Relaxed structures: Pmn21 Ag3AsS4(010) on I-42d CuGaSe2(101)

2 cells of Ag3AsS4(010) on 3 of CuGaSe2(101), with [001] along [11-1]; the film is strained by +3.6% and −1.0% in the plane and −1.3% along its normal. The learned potential PET-MAD placed the film on the substrate, for up to three pairs of terminations. DFT then relaxed up to 6 Å on each side of the interface, with the rest of the substrate held and the rest of the film rigid, and the same atoms of each slab alone.

The interface (48 Ag, 16 As, 30 Cu, 30 Ga, 64 S and 60 Se atoms), relaxed in r2SCAN+rVV10:
248
Lattice="-2.7971 6.1885 0 -13.9858 -6.1885 0 0 0 64.8" pbc="T T F"
Se -15.368 -0.883 6.852
Se -9.774 -0.883 6.852
Se -4.179 -0.883 6.852
Se -12.672 -3.274 7.863
Se -9.874 2.914 7.863
Se -4.28 2.914 7.863
Ga -14.379 0.838 8.04
Ga -8.784 0.838 8.04
Ga -3.19 0.838 8.04
Ga -11.201 -1.532 8.637
Ga -5.606 -1.532 8.637
Ga -2.809 4.657 8.637
Se -12.502 0.423 9.416
Se -6.907 0.423 9.416
Se -1.313 0.423 9.416
Cu -13.873 -3.852 9.857
Cu -11.076 2.336 9.857
Cu -5.482 2.336 9.857
Se -15.382 -2.083 10.554
Se -9.787 -2.083 10.554
Se -6.99 4.105 10.554
Cu -14.018 -0.21 11.169
Cu -8.424 -0.21 11.169
Cu -2.829 -0.21 11.169
Se -12.592 -4.522 11.788
Se -9.795 1.666 11.788
Se -4.201 1.666 11.788
Ga -11.189 -2.662 12.429
Ga -8.392 3.527 12.429
Ga -2.797 3.527 12.429
Se -12.609 -0.798 13.053
Se -7.015 -0.798 13.053
Se -4.217 5.39 13.053
Ga -13.986 -5.124 13.676
Ga -11.189 1.065 13.676
Ga -5.594 1.065 13.676
Se -9.79 -3.251 14.319
Se -6.993 2.938 14.319
Se -1.399 2.938 14.319
Cu -13.986 -1.397 14.924
Cu -8.392 -1.397 14.924
Cu -5.594 4.791 14.924
Se -15.363 0.466 15.548
Se -9.768 0.466 15.548
Se -4.174 0.466 15.548
Cu -11.189 -3.859 16.171
Cu -8.392 2.329 16.171
Cu -2.797 2.329 16.171
Se -12.587 -2.006 16.776
Se -6.993 -2.006 16.776
Se -4.196 4.183 16.776
Ga -11.189 -0.133 17.419
Ga -5.594 -0.133 17.419
Ga -2.797 6.055 17.419
Se -12.609 1.73 18.043
Se -7.014 1.73 18.043
Se -1.42 1.73 18.043
Ga -13.986 -2.595 18.666
Ga -8.392 -2.595 18.666
Ga -5.594 3.593 18.666
Se -15.384 -0.722 19.309
Se -9.79 -0.722 19.309
Se -4.196 -0.722 19.309
Cu -13.986 1.131 19.914
Cu -8.392 1.131 19.914
Cu -2.797 1.131 19.914
Se -12.566 -3.194 20.538
Se -9.768 2.994 20.538
Se -4.174 2.994 20.538
Cu -11.189 -1.331 21.162
Cu -5.594 -1.331 21.162
Cu -2.797 4.858 21.162
Se -12.587 0.523 21.766
Se -6.993 0.523 21.766
Se -1.399 0.523 21.766
Ga -13.986 -3.793 22.409
Ga -11.189 2.396 22.409
Ga -5.594 2.396 22.409
Se -15.406 -1.93 23.033
Se -9.812 -1.93 23.033
Se -7.014 4.259 23.033
Ga -13.986 -0.066 23.657
Ga -8.392 -0.066 23.657
Ga -2.797 -0.066 23.657
Se -12.587 -4.382 24.3
Se -9.79 1.806 24.3
Se -4.196 1.806 24.3
Cu -11.189 -2.529 24.904
Cu -8.392 3.66 24.904
Cu -2.797 3.66 24.904
Se -12.566 -0.665 25.528
Se -6.971 -0.665 25.528
Se -4.174 5.523 25.528
Cu -11.17 1.157 26.111
Cu -13.974 -5.012 26.158
Cu -5.561 1.193 26.228
Se -9.721 -3.16 26.651
Se -1.432 3.019 26.719
Se -6.965 3.103 26.758
Ga -13.97 -1.357 27.376
Ga -8.359 -1.31 27.386
Ga -2.824 -1.194 27.465
Se -9.684 0.633 27.878
Se -15.348 0.529 27.971
Se -4.274 0.634 28.219
Ga -10.994 -3.867 28.558
Ga -8.346 2.511 28.643
Ga -2.797 2.554 28.683
Se -12.312 -1.875 29.091
Se -7.065 -1.877 29.341
Cu -0.36 0.214 29.436
Cu -11.25 0.219 29.486
Se -4.308 4.341 29.455
Cu -5.742 0.064 30.109
Se -1.204 2.172 30.386
Se -12.768 1.559 30.551
Se -7.397 1.77 30.664
Cu -13.267 -2.824 30.943
Cu -8.705 -2.646 30.899
Cu -5.672 3.322 31.199
Ag -10.001 1.201 31.748
S -5.471 -0.706 32.302
S -2.365 0.739 32.373
S -9.588 -1.551 32.598
S -12.79 -3.404 32.943
Ag -2.882 2.983 33.138
Ag -13.452 -0.993 33.298
S -5.374 3.564 33.448
Ag -7.278 -2.032 33.49
Ag -6.516 1.212 33.499
As -3.626 -0.616 33.588
As -10.676 -3.204 33.702
S -12.241 1.139 33.717
S -15.893 -1.135 34.112
Ag -0.507 1.049 34.053
S -8.842 2 34.094
S -4.108 0.117 35.642
S -10.944 -2.551 35.774
Ag -12.115 -0.301 35.827
S -7.679 -0.801 35.863
Ag -5.02 2.512 35.864
As -8.604 1.179 36.111
As -15.57 -1.934 36.154
S -14.642 -3.917 36.27
Ag -1.964 0.158 36.93
Ag -12.174 -4.376 36.954
Ag -8.684 -2.821 37.007
Ag -5.575 -1.448 37.065
S -14.244 -0.553 37.22
S -10.5 1.099 37.215
S -7.251 2.541 37.22
S -3.507 4.193 37.215
S -12.601 -3.55 39.368
S -9.349 -2.102 39.361
S -5.608 -0.455 39.368
S -2.356 0.992 39.361
Ag -13.884 -1.39 39.626
Ag -10.118 0.262 39.611
Ag -6.891 1.704 39.626
Ag -3.125 3.356 39.611
As -10.676 -3.489 40.441
As -3.684 -0.395 40.441
S -12.552 0.708 40.414
S -5.559 3.802 40.414
Ag -14.245 -4.915 40.755
Ag -7.252 -1.821 40.755
S -15.957 -1.098 41.021
S -8.964 1.996 41.021
S -11.067 -2.65 42.433
S -4.074 0.444 42.433
Ag -12.135 -0.285 42.707
Ag -5.142 2.81 42.707
S -14.661 -3.932 43.05
As -15.571 -1.938 43.012
S -7.668 -0.838 43.05
As -8.579 1.156 43.012
Ag -12.22 -4.382 43.843
Ag -8.992 -2.942 43.826
Ag -5.227 -1.287 43.843
Ag -1.999 0.153 43.826
S -14.244 -0.553 44.094
S -10.5 1.099 44.09
S -7.251 2.541 44.094
S -3.507 4.193 44.09
S -12.601 -3.55 46.242
S -9.349 -2.102 46.235
S -5.608 -0.455 46.242
S -2.356 0.992 46.235
Ag -13.884 -1.39 46.5
Ag -10.118 0.262 46.485
Ag -6.891 1.704 46.5
Ag -3.125 3.356 46.485
As -10.676 -3.489 47.316
As -3.684 -0.395 47.316
S -12.552 0.708 47.289
S -5.559 3.802 47.289
Ag -14.245 -4.915 47.629
Ag -7.252 -1.821 47.629
S -15.957 -1.098 47.896
S -8.964 1.996 47.896
S -11.067 -2.65 49.307
S -4.074 0.444 49.307
Ag -12.135 -0.285 49.582
Ag -5.142 2.81 49.582
S -14.661 -3.932 49.924
As -15.571 -1.938 49.886
S -7.668 -0.838 49.924
As -8.579 1.156 49.886
Ag -12.22 -4.382 50.718
Ag -8.992 -2.942 50.701
Ag -5.227 -1.287 50.718
Ag -1.999 0.153 50.701
S -14.244 -0.553 50.968
S -10.5 1.099 50.964
S -7.251 2.541 50.968
S -3.507 4.193 50.964
S -12.601 -3.55 53.117
S -9.349 -2.102 53.11
S -5.608 -0.455 53.117
S -2.356 0.992 53.11
Ag -13.884 -1.39 53.375
Ag -10.118 0.262 53.359
Ag -6.891 1.704 53.375
Ag -3.125 3.356 53.359
S -12.563 0.71 54.127
S -5.57 3.804 54.127
As -10.679 -3.483 54.161
As -3.686 -0.389 54.161
Ag -14.204 -4.985 54.638
Ag -7.211 -1.891 54.638
S -15.922 -1.175 54.82
S -8.93 1.919 54.82
S -11.056 -2.62 56.145
S -4.064 0.474 56.145
Ag -12.19 -0.172 56.492
Ag -5.197 2.922 56.492
As -15.561 -1.975 56.864
As -8.568 1.119 56.864
Ag -12.169 -4.664 57.027
S -14.658 -3.975 56.968
Ag -8.803 -3.205 57.028
Ag -5.176 -1.569 57.027
S -7.665 -0.881 56.968
Ag -1.81 -0.111 57.028
S -14.241 -0.61 57.948
S -10.466 1.04 57.947
S -7.248 2.484 57.948
S -3.473 4.134 57.947

The strained slab of Pmn21 Ag3AsS4(010) alone (48 Ag, 16 As and 64 S atoms), relaxed in r2SCAN+rVV10:
128
Lattice="-2.7971 6.1885 0 -13.9858 -6.1885 0 0 0 40.32" pbc="T T F"
S -12.559 -3.602 7.401
S -9.325 -2.146 7.409
S -5.562 -0.504 7.394
S -2.328 0.951 7.415
Ag -13.682 -1.648 8.305
Ag -10.094 -0.018 8.302
Ag -6.7 1.438 8.301
Ag -3.115 3.075 8.304
S -12.562 0.676 8.405
S -5.578 3.768 8.404
As -10.663 -3.499 8.486
As -3.669 -0.403 8.485
Ag -7.267 -1.716 8.844
Ag -14.255 -4.822 8.855
S -15.951 -1.067 9.173
S -8.96 2.033 9.175
S -11.027 -2.699 10.528
S -4.038 0.395 10.527
Ag -12.099 -0.341 10.712
Ag -5.107 2.754 10.712
S -14.674 -3.928 11.212
As -15.571 -1.928 11.161
S -7.68 -0.832 11.207
As -8.578 1.167 11.161
Ag -12.214 -4.381 11.957
Ag -8.982 -2.967 11.952
Ag -5.221 -1.287 11.958
Ag -1.994 0.125 11.95
S -14.238 -0.556 12.22
S -10.494 1.097 12.215
S -7.245 2.538 12.22
S -3.501 4.191 12.215
S -12.595 -3.552 14.368
S -9.342 -2.104 14.36
S -5.602 -0.458 14.368
S -2.35 0.99 14.36
Ag -13.878 -1.393 14.626
Ag -10.112 0.259 14.61
Ag -6.885 1.701 14.626
Ag -3.119 3.354 14.61
As -10.67 -3.492 15.441
As -3.677 -0.397 15.441
S -12.546 0.705 15.414
S -5.553 3.799 15.414
Ag -14.239 -4.918 15.754
Ag -7.246 -1.823 15.754
S -15.951 -1.1 16.021
S -8.958 1.994 16.021
S -11.061 -2.653 17.433
S -4.068 0.441 17.433
Ag -12.129 -0.287 17.707
Ag -5.136 2.807 17.707
S -14.655 -3.935 18.05
As -15.565 -1.941 18.011
S -7.662 -0.841 18.05
As -8.572 1.153 18.011
Ag -12.214 -4.384 18.843
Ag -8.986 -2.944 18.826
Ag -5.221 -1.29 18.843
Ag -1.993 0.15 18.826
S -14.238 -0.556 19.094
S -10.494 1.097 19.09
S -7.245 2.538 19.094
S -3.501 4.191 19.09
S -12.595 -3.552 21.242
S -9.342 -2.104 21.235
S -5.602 -0.458 21.242
S -2.35 0.99 21.235
Ag -13.878 -1.393 21.5
Ag -10.112 0.259 21.485
Ag -6.885 1.701 21.5
Ag -3.119 3.354 21.485
As -10.67 -3.492 22.316
As -3.677 -0.397 22.316
S -12.546 0.705 22.288
S -5.553 3.799 22.288
Ag -14.239 -4.918 22.629
Ag -7.246 -1.823 22.629
S -15.951 -1.1 22.896
S -8.958 1.994 22.896
S -11.061 -2.653 24.307
S -4.068 0.441 24.307
Ag -12.129 -0.287 24.581
Ag -5.136 2.807 24.581
S -14.655 -3.935 24.924
As -15.565 -1.941 24.886
S -7.662 -0.841 24.924
As -8.572 1.153 24.886
Ag -12.214 -4.384 25.717
Ag -8.986 -2.944 25.7
Ag -5.221 -1.29 25.717
Ag -1.993 0.15 25.7
S -14.238 -0.556 25.968
S -10.494 1.097 25.964
S -7.245 2.538 25.968
S -3.501 4.191 25.964
S -12.595 -3.552 28.116
S -9.342 -2.104 28.109
S -5.602 -0.458 28.116
S -2.35 0.99 28.109
Ag -13.878 -1.393 28.375
Ag -10.112 0.259 28.359
Ag -6.885 1.701 28.375
Ag -3.119 3.354 28.359
S -12.557 0.708 29.127
S -5.564 3.802 29.127
As -10.673 -3.486 29.161
As -3.68 -0.392 29.161
Ag -14.198 -4.987 29.637
Ag -7.205 -1.893 29.637
S -15.916 -1.177 29.82
S -8.924 1.917 29.82
S -11.05 -2.623 31.145
S -4.057 0.472 31.145
Ag -12.184 -0.175 31.491
Ag -5.191 2.92 31.491
As -15.555 -1.977 31.863
As -8.562 1.117 31.863
Ag -12.163 -4.666 32.027
S -14.652 -3.978 31.968
Ag -8.797 -3.207 32.027
Ag -5.17 -1.572 32.027
S -7.659 -0.884 31.968
Ag -1.804 -0.113 32.027
S -14.235 -0.612 32.948
S -10.46 1.037 32.947
S -7.242 2.482 32.948
S -3.467 4.132 32.947

The interface (48 Ag, 16 As, 30 Cu, 30 Ga, 64 S and 60 Se atoms), relaxed in r2SCAN+rVV10:
248
Lattice="-2.7971 6.1885 0 -13.9858 -6.1885 0 0 0 64.8" pbc="T T F"
Se -12.968 1.667 6.718
Se -7.374 1.667 6.718
Se -1.78 1.667 6.718
Cu -14.066 -5.806 7.409
Cu -11.269 0.382 7.409
Cu -5.675 0.382 7.409
Cu -14.308 -3.24 8.004
Cu -8.714 -3.24 8.004
Cu -5.917 2.949 8.004
Se -15.28 -0.962 8.301
Se -9.686 -0.962 8.301
Se -4.092 -0.962 8.301
Ga -13.901 1.01 8.81
Ga -8.307 1.01 8.81
Ga -2.712 1.01 8.81
Se -12.566 -3.348 9.555
Se -9.768 2.841 9.555
Se -4.174 2.84 9.555
Ga -11.184 -1.436 10.151
Ga -5.59 -1.436 10.151
Ga -2.793 4.752 10.151
Se -12.591 0.419 10.79
Se -6.996 0.419 10.79
Se -1.402 0.419 10.79
Cu -13.991 -3.923 11.393
Cu -11.194 2.265 11.393
Cu -5.6 2.265 11.393
Se -15.363 -2.063 12.017
Se -9.768 -2.063 12.017
Se -6.971 4.126 12.017
Cu -13.986 -0.2 12.641
Cu -8.392 -0.199 12.641
Cu -2.797 -0.199 12.641
Se -12.587 -4.535 13.245
Se -9.79 1.654 13.245
Se -4.196 1.654 13.245
Ga -11.189 -2.662 13.888
Ga -8.392 3.527 13.888
Ga -2.797 3.527 13.888
Se -12.609 -0.798 14.512
Se -7.015 -0.798 14.512
Se -4.217 5.39 14.512
Ga -13.986 -5.124 15.136
Ga -11.189 1.065 15.136
Ga -5.594 1.065 15.136
Se -9.79 -3.251 15.779
Se -6.993 2.938 15.779
Se -1.399 2.938 15.779
Cu -13.986 -1.397 16.383
Cu -8.392 -1.397 16.383
Cu -5.594 4.791 16.383
Se -15.363 0.466 17.007
Se -9.768 0.466 17.007
Se -4.174 0.466 17.007
Cu -11.189 -3.859 17.631
Cu -8.392 2.329 17.631
Cu -2.797 2.329 17.631
Se -12.587 -2.006 18.235
Se -6.993 -2.006 18.235
Se -4.196 4.183 18.235
Ga -11.189 -0.133 18.878
Ga -5.594 -0.133 18.878
Ga -2.797 6.055 18.878
Se -12.609 1.73 19.502
Se -7.014 1.73 19.502
Se -1.42 1.73 19.502
Ga -13.986 -2.595 20.126
Ga -8.392 -2.595 20.126
Ga -5.594 3.593 20.126
Se -15.384 -0.722 20.769
Se -9.79 -0.722 20.769
Se -4.196 -0.722 20.769
Cu -13.986 1.131 21.374
Cu -8.392 1.131 21.374
Cu -2.797 1.131 21.374
Se -12.566 -3.194 21.997
Se -9.768 2.994 21.997
Se -4.174 2.994 21.997
Cu -11.189 -1.331 22.621
Cu -5.594 -1.331 22.621
Cu -2.797 4.858 22.621
Se -12.587 0.523 23.226
Se -6.993 0.523 23.226
Se -1.399 0.523 23.226
Ga -13.986 -3.793 23.869
Ga -11.189 2.396 23.869
Ga -5.594 2.396 23.869
Se -15.406 -1.93 24.492
Se -9.812 -1.93 24.492
Se -7.014 4.259 24.492
Ga -13.986 -0.066 25.116
Ga -8.392 -0.066 25.116
Ga -2.797 -0.066 25.116
Se -9.763 1.821 25.726
Se -12.624 -4.417 25.781
Se -4.201 1.814 25.761
Cu -11.196 -2.576 26.366
Cu -8.41 3.7 26.367
Cu -2.795 3.665 26.418
Se -12.595 -0.724 26.957
Se -6.963 -0.625 26.976
Se -4.21 5.524 26.991
Cu -11.087 1.033 27.545
Cu -13.957 -5.058 27.738
Cu -5.599 1.257 27.658
Se -9.616 -3.216 28.039
Se -7.016 3.114 28.188
Se -1.437 2.972 28.27
Ga -13.988 -1.346 28.893
Ga -8.39 -1.241 28.89
Ga -2.915 -1.131 28.907
Ga -11.5 -3.685 29.363
Se -9.854 0.527 29.473
Se -15.41 0.461 29.625
Se -4.366 0.653 29.598
Ga -8.431 2.4 30.067
Ga -3.027 2.6 30.129
Se -12.461 -1.989 30.579
Se -4.178 4.603 30.639
Se -6.999 -1.89 30.701
S -7.083 1.885 31.786
S -2.257 2.323 32.321
Ag -8.381 -3.028 32.666
S -10.629 0.713 32.724
Ag -7.777 3.813 33.09
S -13.81 -0.741 33.161
As -4.19 1.324 33.151
Ag -3.653 4.708 33.417
Ag -11.833 -4.635 33.548
S -3.313 -0.652 33.714
S -10.617 -2.579 33.767
Ag -8.312 0.982 33.751
As -11.772 -0.657 33.93
S -14.148 -5.186 34.282
Ag -14.976 -2.67 34.337
S -7.002 -1.49 34.325
S -4.532 2.602 35.019
Ag -10.177 -3.933 35.923
S -11.862 -0.058 36.037
Ag -3.178 -0.889 36.158
S -8.396 1.763 36.157
As -13.609 -5.698 36.344
As -6.648 -2.462 36.254
S -15.617 -1.548 36.553
Ag -5.878 1.449 36.965
Ag -13.168 -1.933 37.083
Ag -9.553 -0.309 37.093
Ag -3.149 2.549 37.098
S -12.295 -4.234 37.37
S -8.552 -2.581 37.365
S -5.302 -1.14 37.37
S -1.559 0.513 37.365
S -13.45 -1.041 39.518
S -10.197 0.406 39.511
S -6.457 2.053 39.518
S -3.204 3.5 39.511
Ag -11.936 -5.071 39.776
Ag -8.17 -3.418 39.76
Ag -4.943 -1.976 39.776
Ag -1.177 -0.324 39.76
S -10.603 -2.973 40.564
As -11.525 -0.981 40.591
S -3.611 0.121 40.564
As -4.532 2.113 40.591
Ag -15.093 -2.407 40.904
Ag -8.101 0.687 40.904
S -14.009 -4.778 41.171
S -7.016 -1.684 41.171
S -11.916 -0.142 42.583
S -4.923 2.952 42.583
Ag -10.186 -3.965 42.857
Ag -3.193 -0.871 42.857
As -13.623 -5.619 43.161
As -6.63 -2.525 43.161
S -15.51 -1.424 43.2
S -8.517 1.67 43.2
Ag -13.069 -1.874 43.993
Ag -9.84 -0.434 43.976
Ag -6.076 1.22 43.993
Ag -2.847 2.661 43.976
S -12.295 -4.234 44.244
S -8.552 -2.581 44.24
S -5.302 -1.14 44.244
S -1.559 0.513 44.24
S -13.45 -1.041 46.392
S -10.197 0.406 46.385
S -6.457 2.053 46.392
S -3.204 3.5 46.385
Ag -8.17 -3.418 46.635
Ag -1.177 -0.324 46.635
Ag -11.936 -5.071 46.65
Ag -4.943 -1.976 46.65
S -10.603 -2.973 47.438
S -3.611 0.121 47.438
As -11.525 -0.981 47.466
As -4.532 2.113 47.466
Ag -15.093 -2.407 47.779
Ag -8.101 0.687 47.779
S -14.009 -4.778 48.046
S -7.016 -1.684 48.046
S -11.916 -0.142 49.457
S -4.923 2.952 49.457
Ag -10.186 -3.965 49.731
Ag -3.193 -0.871 49.731
As -13.623 -5.619 50.036
As -6.63 -2.525 50.036
S -15.51 -1.424 50.074
S -8.517 1.67 50.074
Ag -13.069 -1.874 50.867
Ag -9.84 -0.434 50.85
Ag -6.076 1.22 50.867
Ag -2.847 2.661 50.85
S -12.295 -4.234 51.118
S -8.552 -2.581 51.114
S -5.302 -1.14 51.118
S -1.559 0.513 51.114
S -13.45 -1.041 53.267
S -10.197 0.406 53.259
S -6.457 2.053 53.267
S -3.204 3.5 53.259
Ag -11.936 -5.071 53.525
Ag -8.17 -3.418 53.509
Ag -4.943 -1.976 53.525
Ag -1.177 -0.324 53.509
S -10.615 -2.97 54.277
As -11.528 -0.975 54.311
S -3.622 0.124 54.277
As -4.535 2.119 54.311
Ag -15.053 -2.477 54.787
Ag -8.06 0.617 54.787
S -13.974 -4.855 54.969
S -6.981 -1.761 54.969
S -11.905 -0.112 56.295
S -4.912 2.982 56.295
Ag -10.242 -3.852 56.641
Ag -3.249 -0.758 56.641
As -13.613 -5.655 57.013
As -6.62 -2.561 57.013
S -15.506 -1.467 57.118
S -8.513 1.627 57.118
Ag -13.018 -2.155 57.177
Ag -9.652 -0.697 57.177
Ag -6.025 0.939 57.177
Ag -2.659 2.397 57.177
S -12.293 -4.29 58.098
S -8.518 -2.64 58.097
S -5.3 -1.196 58.098
S -1.525 0.454 58.097
